Relaxed structures: amorphous Al59Ti32La9 oxide

A learned potential made each cell by melting and quenching, and DFT then relaxed it at 0 K.

A cell of the glass, with its volume free (Al22La4O63Ti12), relaxed in r2SCAN+rVV10:
101
Lattice="10.538 0 0 0 10.538 0 0 0 10.538" pbc="T T T"
O 0.622 7.605 0.012
O 5.653 0.605 0.224
Al 3.739 4.954 0.252
O 6.051 8.409 0.278
O 5.976 3.056 0.447
O 2.453 6.121 0.432
Al 4.501 2.023 0.568
Al 7.198 1.64 0.755
O 0.225 2.141 0.911
O 10.304 5.032 0.865
O 9.594 9.805 1.045
O 3.294 3.448 1.085
Al 6.784 4.509 1.249
O 5.04 5.659 1.267
Al 5.697 9.692 1.423
Ti 0.637 0.214 1.552
O 8.123 3.112 1.64
O 3.921 9.616 1.595
O 7.254 0.106 1.936
Ti 10.011 3.59 1.859
O 7.368 6.388 1.895
O 1.441 9.143 2.157
O 4.364 1.672 2.28
La 0.83 6.758 2.346
Ti 5.647 6.593 2.72
O 1.859 1.134 2.806
Ti 2.717 2.743 2.752
O 1.207 3.888 2.843
Ti 8.684 9.802 2.844
O 5.895 8.451 2.938
O 6.506 4.432 3.127
O 9.213 8.047 3.082
O 10.036 0.342 3.342
Ti 2.955 9.446 3.273
Al 8.352 6.551 3.403
O 3.129 7.614 3.387
O 9.615 5.362 3.478
O 9.517 2.961 3.848
Al 4.951 1.506 3.893
O 6.652 1.728 4.04
Ti 7.67 3.164 3.954
O 4.604 5.656 4.08
O 4.649 10.363 4.253
O 3.763 2.767 4.396
Al 0.247 4.168 4.502
O 6.981 6.596 4.541
Al 5.987 9.26 4.53
Al 0.774 0.751 4.635
O 1.472 5.751 4.552
Al 3.123 6.345 4.63
O 7.685 9.812 4.59
O 2.026 10.006 4.729
Al 6.025 5.1 4.997
O 1.173 2.494 5.094
O 7.162 3.882 5.558
Al 2.704 2.972 5.85
O 10.34 10.363 5.92
O 5.455 8.465 6.014
Al 8.596 10.084 6.095
O 0.023 4.724 6.229
O 2.915 7.136 6.163
O 2.945 4.604 6.383
Al 1.235 6.106 6.425
O 0.156 7.554 6.607
O 5.409 5.642 6.66
Ti 6.689 7.152 6.845
O 3.137 1.67 6.873
O 8.093 8.589 6.945
Al 0.653 9.238 7.024
O 8.183 6.056 7.076
Ti 3.772 8.559 7.144
O 8.152 0.726 7.266
Al 9.379 4.817 7.475
Al 3.614 5.685 7.698
O 2.255 9.42 7.663
Al 9.296 7.521 7.899
O 8.685 3.409 8.13
Ti 4.122 1.122 8.213
O 5.695 1.859 8.167
O 1.842 5.992 8.172
O 4.652 9.888 8.263
Al 9.013 1.734 8.416
La 6.405 4.056 8.361
O 0.226 1.566 8.516
O 6.384 7.299 8.535
O 3.904 7.39 8.456
O 10.168 9.152 8.475
O 9.946 5.972 8.712
La 6.905 9.946 8.912
O 4.228 4.758 9.114
O 1.313 3.838 9.599
Ti 0.918 5.649 9.75
O 8.476 7.935 9.714
O 3.28 1.669 9.793
Ti 1.301 2.049 9.803
O 8.176 1.249 9.894
O 7.165 5.288 10.213
Al 9.945 8.787 10.176
Al 7.042 7.044 10.267
La 2.852 8.611 10.299
O 1.383 0.044 10.477

A cell of the glass, with its volume free (Al23La3O63Ti12), relaxed in r2SCAN+rVV10:
101
Lattice="10.5522 0 0 0 10.5522 0 0 0 10.5522" pbc="T T T"
O 8.444 6.331 0.03
Al 6.557 1.71 0.418
Ti 7.404 4.975 0.437
O 5.818 6.293 0.389
O 9.304 0.807 0.483
O 0.65 5.461 0.491
O 0.144 3.166 0.879
O 7.293 8.738 0.923
O 3.204 4.136 0.973
Ti 1.301 7.118 0.986
O 5.338 0.53 1.135
Al 4.7 7.39 1.153
La 1.072 0.224 1.278
Ti 9.107 2.301 1.485
O 2.998 7.023 1.487
O 2.861 1.794 1.552
O 0.183 8.545 1.672
O 8.775 4.406 1.819
O 7.279 2.076 2.072
Ti 0.07 4.655 2.139
O 3.088 9.895 2.247
O 6.497 4.79 2.252
Al 4.174 0.824 2.425
Al 7.073 8.449 2.607
Ti 3.143 3.566 2.667
O 5.293 8.024 2.687
O 0.536 6.408 2.758
O 10.196 1.785 2.858
O 8.339 7.11 2.913
O 4.7 2.473 2.965
Al 6.243 3.168 2.973
Al 10.005 7.766 3.128
O 1.428 4.113 3.246
Ti 7.799 5.363 3.525
Al 4.004 9.055 3.462
O 4.023 4.881 3.849
O 4.928 10.529 3.87
O 7.472 9.371 4.02
O 9.339 4.609 4.106
O 2.374 2.047 4.244
Al 0.671 1.485 4.275
O 0.769 10.333 4.29
O 6.682 3.755 4.553
La 1.992 6.135 4.788
O 3.197 8.393 4.838
O 6.859 6.27 4.913
O 10.342 7.857 4.851
Al 6.347 10.413 4.918
Ti 5.294 5.252 5.28
O 7.335 1.192 5.613
O 10.179 2.095 5.57
Al 9.635 3.784 5.623
Al 0.275 9.378 5.633
O 4.908 2.03 5.874
Ti 3.209 2.384 5.856
O 2.894 4.206 6.139
O 5.805 9.161 6.102
Al 6.573 2.785 6.227
O 0.191 4.994 6.164
O 4.401 6.585 6.163
La 7.934 7.986 6.339
Al 4.232 8.377 6.277
O 9.241 9.911 6.289
Al 8.922 1.076 6.43
O 8.295 3.515 6.669
O 5.571 4.378 6.832
O 2.252 1.33 6.986
O 1.967 6.532 7.148
O 1.092 9.368 7.197
Ti 3.204 5.131 7.726
Ti 0.329 5.713 7.797
O 3.55 9.025 7.808
O 9.968 7.272 7.92
O 6.679 2.414 8.019
Ti 2.395 0.077 8.244
O 9.055 1.377 8.199
Al 8.38 3.1 8.48
Al 5.595 3.526 8.73
O 3.845 3.622 8.661
O 6.96 7.705 8.651
Al 0.278 8.743 8.675
O 9.88 4.18 8.759
O 1.725 4.894 8.833
O 4.194 6.448 8.777
O 6.717 4.878 9.11
Al 3.274 7.905 9.139
Al 5.899 6.44 9.18
O 3.801 0.616 9.446
O 9.194 9.166 9.387
Al 8.595 0.275 9.506
O 1.111 10.243 9.492
O 1.747 2.409 9.678
O 1.58 7.768 9.72
O 6.831 0.327 9.761
Al 0.698 3.866 9.889
Al 8.019 7.999 10.089
Al 5.165 10.221 10.175
O 7.969 2.989 10.343
O 4.456 8.579 10.342
Ti 3.37 2.596 10.381
O 5.368 2.876 10.422

A cell of the glass, with its volume free (Al21La3O60Ti12), relaxed in r2SCAN+rVV10:
96
Lattice="10.3934 0 0 0 10.3934 0 0 0 10.3934" pbc="T T T"
O 7.384 0.603 0.037
Al 2.76 0.746 0.374
O 2.833 4.743 0.569
O 10.269 1.776 0.724
O 8.536 6.728 0.818
O 0.883 7.068 0.945
O 9.424 9.401 0.85
O 4.331 0.609 1.203
O 4.71 3.327 1.203
O 5.619 7.616 1.162
Al 6.468 3.514 1.264
Al 5.116 9.316 1.337
Al 6.872 6.472 1.501
O 1.839 0.165 1.783
Al 7.315 0.615 1.844
Ti 10.294 0.422 1.896
Ti 9.919 7.497 1.991
O 7.033 4.84 2.2
O 6.455 2.074 2.336
O 3.706 8.709 2.314
Ti 3.202 4.447 2.386
Al 4.688 1.844 2.453
O 6.444 9.656 2.506
O 8.714 0.914 2.813
O 4.32 5.72 2.929
Al 2.874 9.985 3.15
O 1.628 4.529 3.238
O 10.344 8.929 3.17
O 3.51 2.859 3.265
O 9.647 6.133 3.3
O 7.296 7.07 3.256
O 9.081 3.738 3.392
Al 3.897 7.325 3.365
Al 7.993 5.292 3.604
O 4.206 0.623 3.799
O 0.429 1.064 3.773
O 2.211 7.216 3.909
Al 0.14 4.69 4.104
Ti 9.336 2.164 4.296
Ti 6.805 8.477 4.404
O 4.874 7.995 4.667
O 2.062 9.886 4.71
Ti 0.251 9.685 4.861
La 2.242 2.222 5.105
O 0.191 3.19 5.212
O 8.584 9.098 5.232
Al 5.036 0.829 5.334
O 7.544 4.857 5.26
O 6.407 10.175 5.347
O 5.375 2.56 5.475
Ti 1.785 6.869 5.541
O 7.994 1.939 5.577
O 0.444 5.701 5.588
Al 6.922 3.333 5.833
O 6.755 7.508 5.992
O 10.059 0.543 6.24
O 0.728 8.263 6.23
O 3.45 6.373 6.381
Al 5.003 7.41 6.453
Ti 7.86 0.055 6.585
O 3.9 0.99 6.715
O 3.168 3.595 6.719
La 8.902 6.976 6.753
Al 4.61 2.683 7.308
O 4.23 8.744 7.402
O 6.408 3.361 7.552
Al 3.114 5.09 7.615
O 6.267 0.534 7.736
Al 10.178 1.326 7.83
O 8.167 9.135 7.943
O 5.594 6.539 8.046
O 8.462 1.27 8.263
O 0.575 2.709 8.344
Ti 4.53 10.261 8.32
O 1.81 5.864 8.45
O 8.185 5.423 8.567
La 1.601 8.431 8.557
O 4.327 4.415 8.739
Ti 6.451 4.913 8.778
O 9.953 7.352 8.878
O 0.102 10.305 8.897
Al 6.798 1.786 9.026
O 4.77 1.959 9.055
O 2.885 10.267 9.272
Ti 8.802 9.948 9.5
Al 9.361 5.97 9.804
Ti 4.987 7.323 9.751
O 5.249 9.216 9.839
Al 0.651 3.005 10.048
O 6.997 3.3 10.005
O 3.247 7.218 9.98
Al 3.825 3.36 10.071
Al 1.746 5.873 10.25
O 0.195 4.743 10.275
O 2.347 2.395 10.375
O 6.066 5.691 10.379

A cell of the glass, with its volume free (Al22La4O63Ti12), relaxed in r2SCAN+rVV10:
101
Lattice="10.4503 0 0 0 10.4503 0 0 0 10.4503" pbc="T T T"
O 6.455 6.1 0.508
O 8.016 2.45 0.638
Ti 4.892 5.23 0.565
O 3.007 7.897 0.642
O 0.456 8.612 0.587
Al 6.367 10 0.624
Ti 0.345 10.401 0.609
O 10.415 3.292 0.821
O 8.45 7.663 0.774
O 5.869 3.72 0.959
Ti 7.54 4.428 1.227
Ti 2.883 1.987 1.416
O 5.775 8.525 1.369
Al 10.05 7.419 1.5
O 10.374 5.698 1.576
O 1.378 0.952 1.692
O 9.251 0.056 1.849
O 6.6 0.702 1.915
Al 7.043 7.372 1.893
O 3.914 0.261 2.064
O 2.159 3.688 2.062
O 4.152 5.616 2.189
Ti 8.121 1.736 2.434
Al 0.431 4.08 2.437
O 4.259 2.699 2.626
O 7.453 5.78 2.631
O 8.57 3.659 2.728
Al 3.493 4.249 3.093
La 3.716 8.461 3.074
Ti 5.187 1.177 3.17
O 10.228 8.028 3.157
O 7.694 8.544 3.231
O 6.732 2.264 3.701
Ti 9.298 9.75 3.669
O 1.203 5.36 3.822
O 0.381 3.074 3.941
O 9.053 1.178 3.992
Al 7.946 4.713 4.049
O 5.367 7.441 4.236
O 5.687 10.136 4.305
Ti 0.404 6.841 4.457
O 0.58 10.317 4.496
O 6.261 4.7 4.724
O 9.145 5.808 4.696
O 3.225 4.178 4.838
O 1.903 7.858 4.758
Al 0.228 1.596 4.885
Ti 6.77 8.75 4.853
O 4.681 1.824 4.999
Al 1.427 3.993 5.079
O 3.398 9.913 5.212
Al 5.725 6.194 5.402
O 8.409 9.551 5.366
Ti 6.396 2.788 5.524
Al 1.784 9.482 5.499
O 8.205 3.493 5.603
O 1.875 2.255 5.771
O 7.161 7.144 5.938
Al 4.792 0.218 6.02
Al 3.591 2.813 6.095
O 10.182 7.443 6.192
Al 8.728 6.475 6.267
O 0.491 4.614 6.491
O 10.014 1.821 6.581
O 6.629 1.354 6.676
O 5.751 9.254 6.733
O 5.139 3.572 6.779
O 4.875 6.364 6.948
Ti 9.285 3.512 7.128
O 1.117 9.696 7.12
O 3.946 1.286 7.335
La 8.595 0.176 7.512
O 2.875 4.069 7.64
O 8.472 5.35 7.58
Al 0.506 8.131 7.624
Al 5.409 7.889 7.797
Al 4.483 4.904 7.909
O 1.74 6.925 7.938
Al 1.378 5.015 8.04
La 1.771 1.533 8.235
O 8.299 2.58 8.437
O 9.48 8.428 8.51
O 6.895 7.347 8.739
O 0.102 3.7 8.789
O 3.967 8.281 8.777
La 5.683 2.122 8.92
O 5.966 4.524 8.905
Al 7.349 5.594 8.968
O 3.915 5.711 9.482
O 10.138 0.958 9.597
Al 2.634 6.933 9.571
Al 8.158 8.305 9.611
O 1.372 5.613 9.805
O 7.544 9.928 9.754
O 2.112 10.258 9.845
Al 9.391 2.553 9.944
O 5.058 0.133 10.056
O 8.584 4.974 10.149
O 3.326 2.362 10.193
Ti 3.631 9.412 10.201
Al 10.421 4.843 10.423

A cell of the glass, with its volume free (Al23La3O63Ti12), relaxed in r2SCAN+rVV10:
101
Lattice="10.4569 0 0 0 10.4569 0 0 0 10.4569" pbc="T T T"
O 8.174 2.359 0.142
O 2.562 3.374 0.11
Ti 6.377 2.99 0.207
O 9.964 7.554 0.192
O 4.77 2.11 0.256
O 3.224 0.281 0.4
O 7.116 7.51 0.422
Ti 10.055 5.692 0.489
O 2.51 7.792 0.507
Ti 9.967 2.363 0.709
O 6.696 4.8 0.991
Ti 2.951 2.018 1.098
Al 8.074 10.134 1.234
La 4.717 8.706 1.337
O 1.106 1.684 1.612
O 9.407 0.708 1.656
O 6.482 0.064 1.794
O 0.913 9.355 1.891
O 0.891 5.669 1.972
O 8.755 5.862 2.035
Al 7.732 7.277 2.034
O 6.43 2.853 2.218
O 9.413 3.508 2.236
Ti 1.423 7.626 2.27
Al 7.747 4.246 2.361
O 8.446 8.818 2.45
Al 0.321 0.329 2.784
O 3.512 2.554 2.809
O 6.187 7.265 2.828
Al 0.147 4.508 3.173
Al 5.049 3.345 3.285
O 2.95 7.982 3.255
Al 5.961 0.578 3.426
O 4.471 10.128 3.378
O 4.54 4.971 3.721
O 0.269 7.696 3.654
O 1.822 0.445 3.784
O 1.091 3.321 4.033
O 7.161 4.757 3.99
Al 5.926 6.006 3.957
Al 2.309 2.114 4.071
Al 2.999 9.618 4.101
Al 8.522 9.224 4.165
O 9.666 0.133 4.292
O 5.495 2.042 4.446
O 7.062 10.181 4.589
O 10.152 5.207 4.738
Al 10.095 6.918 5.06
O 8.189 2.668 5.202
O 8.518 7.756 5.225
La 3.454 6.65 5.535
Al 9.219 1.355 5.583
O 5.816 6.683 5.556
O 2.974 1.992 5.664
Al 7.233 4.012 5.653
O 2.895 9.057 5.729
O 2.311 4.787 5.951
Ti 0.78 3.998 6.065
O 0.234 2.107 6.162
Ti 4.643 2.071 6.229
O 0.873 7.35 6.254
Al 6.783 10.305 6.336
O 5.565 3.831 6.453
Al 7.284 7.095 6.546
O 7.821 5.361 6.684
O 5.231 0.475 6.762
Al 1.571 8.94 6.824
O 8.263 0.589 6.958
O 6.637 8.736 6.981
O 0.484 10.22 7.157
O 10.335 5.162 7.379
Ti 1.068 1.418 7.781
O 4.042 7.442 7.795
O 1.448 3.235 7.883
O 8.487 3.065 8.038
Al 0.457 6.777 7.961
O 9.317 7.607 7.966
O 4.24 2.445 8.09
Al 4.779 4.098 8.095
Al 8.751 4.78 8.074
Al 5.502 8.272 8.26
O 1.684 8.107 8.418
O 2.596 0.577 8.472
O 6.757 6.996 8.527
O 3.352 5.037 8.616
Ti 8.225 1.463 8.724
O 6.472 1.46 9.079
Ti 4.385 0.843 9.221
O 6.06 4.332 9.236
O 10.336 1.362 9.349
Al 1.751 4.232 9.279
Ti 3.139 6.822 9.353
O 5.074 9.556 9.376
O 1.201 5.941 9.463
Ti 8.461 7.9 9.518
O 8.577 5.612 9.65
O 8.398 9.731 9.956
Al 6.433 5.944 10.055
La 1.078 9.686 10.079
O 4.744 6.7 10.25
O 0.096 3.938 10.295

A cell of the glass, with its volume free (Al22La4O63Ti12), relaxed in r2SCAN+rVV10:
101
Lattice="10.4778 0 0 0 10.4778 0 0 0 10.4778" pbc="T T T"
O 8.679 6.432 0.007
O 4.691 6.21 0.068
O 6.499 0.015 0.172
O 2.041 7.696 0.169
O 2.142 2.02 0.362
O 2.33 5.029 0.455
Al 9.109 8.095 0.679
O 8.678 3.95 0.8
Al 1.455 3.606 1.034
La 6.485 3.51 1.327
Ti 1.503 6.504 1.338
O 9.434 9.754 1.348
O 1.734 10.103 1.331
Al 9.255 5.521 1.452
O 4.697 8.657 1.455
O 10.272 7.183 1.729
Ti 7.62 10.3 1.747
O 0.38 4.825 1.909
Ti 4.496 6.578 1.925
O 7.63 8.133 1.851
Al 2.409 1.283 1.965
O 8.036 1.539 2.037
O 4.118 1.026 2.332
O 4.966 4.938 2.423
O 2.3 3.124 2.57
O 2.768 6.559 2.661
Al 4.759 9.909 2.705
O 8.039 5.65 2.79
Ti 0.37 9.911 2.765
O 6.46 10.127 3.139
O 1.266 0.927 3.332
Ti 7.361 7.301 3.515
O 7.052 3.169 3.738
O 5.443 7.24 3.662
Al 8.447 1.831 3.775
O 1.218 8.718 3.775
O 9.372 0.154 3.894
La 4.323 3.027 3.907
O 9.629 3.14 4.197
La 1.2 4.699 4.231
O 4.095 9.534 4.283
Ti 8.184 4.479 4.522
O 8.668 8.173 4.607
Al 2.541 8.871 4.921
O 9.698 5.593 4.998
O 7.085 6.004 5.071
O 5.361 1.487 5.25
O 4.035 5.073 5.25
Al 4.79 6.681 5.332
O 7.99 1.297 5.448
Al 8.423 9.964 5.376
Al 5.272 10.244 5.442
O 2.499 2.982 5.481
La 0.624 1.222 5.707
Al 9.513 7.152 5.791
O 3.204 7.454 5.754
O 6.776 9.358 5.768
O 2.25 10.14 6.072
Al 6.689 2.256 6.183
O 7.484 3.922 6.254
O 0.635 7.615 6.287
O 1.522 5.106 6.632
O 9.664 9.99 6.682
Ti 3.288 4.078 6.764
Al 7.125 5.658 6.888
O 5.755 7.04 6.894
O 4.911 3.491 7.094
O 4.779 9.765 7.087
O 8.529 6.796 7.273
Ti 1.954 7.049 7.325
Al 6.297 8.842 7.476
O 0.356 2.596 7.637
Al 3.161 10.107 7.627
O 6.396 1.747 7.827
O 2.86 1.351 7.941
Ti 0.639 4.411 8.153
O 3.638 5.889 8.211
O 2.361 8.578 8.221
O 7.575 9.814 8.287
O 9.21 4.564 8.52
O 6.415 5.16 8.472
Al 9.463 10.011 8.472
Al 5.861 3.361 8.624
O 2.428 3.788 8.609
O 0.643 6.263 8.68
Al 5.247 6.531 8.752
Al 9.37 6.672 8.869
Ti 1.583 1.877 9.02
O 0.822 0.08 9.091
Al 7.235 0.887 9.123
O 5.728 8.188 9.114
O 9.003 1.171 9.26
O 9.6 8.454 9.418
Ti 9.025 3.128 9.673
Al 3.558 4.825 9.729
O 3.673 10.04 9.725
O 7.147 2.684 9.79
O 0.384 3.385 10.033
O 4.763 3.577 9.988
Ti 1.989 9.42 10.086
Al 5.155 9.285 10.347
